Relaxed crystal structures

Na3ScGe2O7 (Pnma), relaxed in r2SCAN:
{"group": "Pbnm", "cell": {"a": 5.472, "b": 9.541, "c": 13.287}, "sites": [["Na", "8d", 0.4738, 0.1478, 0.0984], ["Na", "4c", 0.0149, -0.0229, 0.25], ["Sc", "4a", 0, 0, 0], ["Ge", "8d", 0.9845, 0.3224, 0.1289], ["O", "8d", 0.0408, 0.1435, 0.123], ["O", "8d", 0.1796, 0.4105, 0.0476], ["O", "8d", 0.679, 0.3646, 0.1074], ["O", "4c", 0.0695, 0.3926, 0.25]]}

Na2CaGeO4 (P213), relaxed in r2SCAN:
{"group": "P2_13", "cell": {"a": 7.643}, "sites": [["Na", "4a", 0.2388, 0.2388, 0.2388], ["Na", "4a", 0.4756, 0.4756, 0.4756], ["Ca", "4a", 0.7073, 0.7073, 0.7073], ["Ge", "4a", 0.0034, 0.0034, 0.0034], ["O", "4a", 0.8733, 0.8733, 0.8733], ["O", "12b", 0.2279, 0.9607, -0.026]]}

Ca3MgGe5O14 (P321), relaxed in r2SCAN:
{"group": "P321", "cell": {"a": 8.023, "c": 5.043}, "sites": [["Ca", "3e", 0.4137, 0, 0], ["Mg", "1a", 0, 0, 0], ["Ge", "3f", 0.76, 0, 0.5], ["Ge", "2d", "1/3", "2/3", 0.523], ["O", "2d", "1/3", "2/3", 0.1849], ["O", "6g", 0.4635, 0.3198, 0.3153], ["O", "6g", 0.2302, 0.0853, 0.745]]}

Ca4Ge3Si2O14 (P321), relaxed in r2SCAN:
{"group": "P321", "cell": {"a": 8.116, "c": 5.074}, "sites": [["Ca", "3e", 0.4159, 0, 0], ["Ca", "1a", 0, 0, 0], ["Ge", "3f", 0.738, 0, 0.5], ["Si", "2d", "1/3", "2/3", 0.5335], ["O", "2d", "1/3", "2/3", 0.2211], ["O", "6g", 0.483, 0.3335, 0.3217], ["O", "6g", 0.2531, 0.1054, 0.7343]]}

Ca3Al2Ge4O14 (P321), relaxed in r2SCAN:
{"group": "P321", "cell": {"a": 8.079, "c": 4.854}, "sites": [["Ca", "3e", 0.4282, 0, 0], ["Ge", "1a", 0, 0, 0], ["Ge", "3f", 0.752, 0, 0.5], ["Al", "2d", "1/3", "2/3", 0.5285], ["O", "2d", "1/3", "2/3", 0.179], ["O", "6g", 0.4562, 0.3041, 0.3154], ["O", "6g", 0.2146, 0.0833, 0.7642]]}

Ca2BeGe2O7 (P-421m), relaxed in PBEsol:
{"group": "P-42_1m", "cell": {"a": 7.548, "c": 5.144}, "sites": [["Ca", "4e", 0.3372, 0.1628, 0.5185], ["Be", "2a", 0, 0, 0], ["Ge", "4e", 0.1524, 0.3476, 0.972], ["O", "2c", 0.5, 0, 0.1831], ["O", "4e", 0.1393, 0.3607, 0.308], ["O", "8f", 0.0929, 0.1501, 0.8138]]}

Na2CaGeO4 (P21212), relaxed in r2SCAN:
{"group": "P2_12_12", "cell": {"a": 5.841, "b": 6.246, "c": 6.006}, "sites": [["Na", "4c", 0.0222, 0.248, 0.2303], ["Ca", "2a", 0, 0, 0.6808], ["Ge", "2b", 0, 0.5, 0.7297], ["O", "4c", 0.1167, 0.708, 0.8899], ["O", "4c", 0.2121, 0.3768, 0.5599]]}
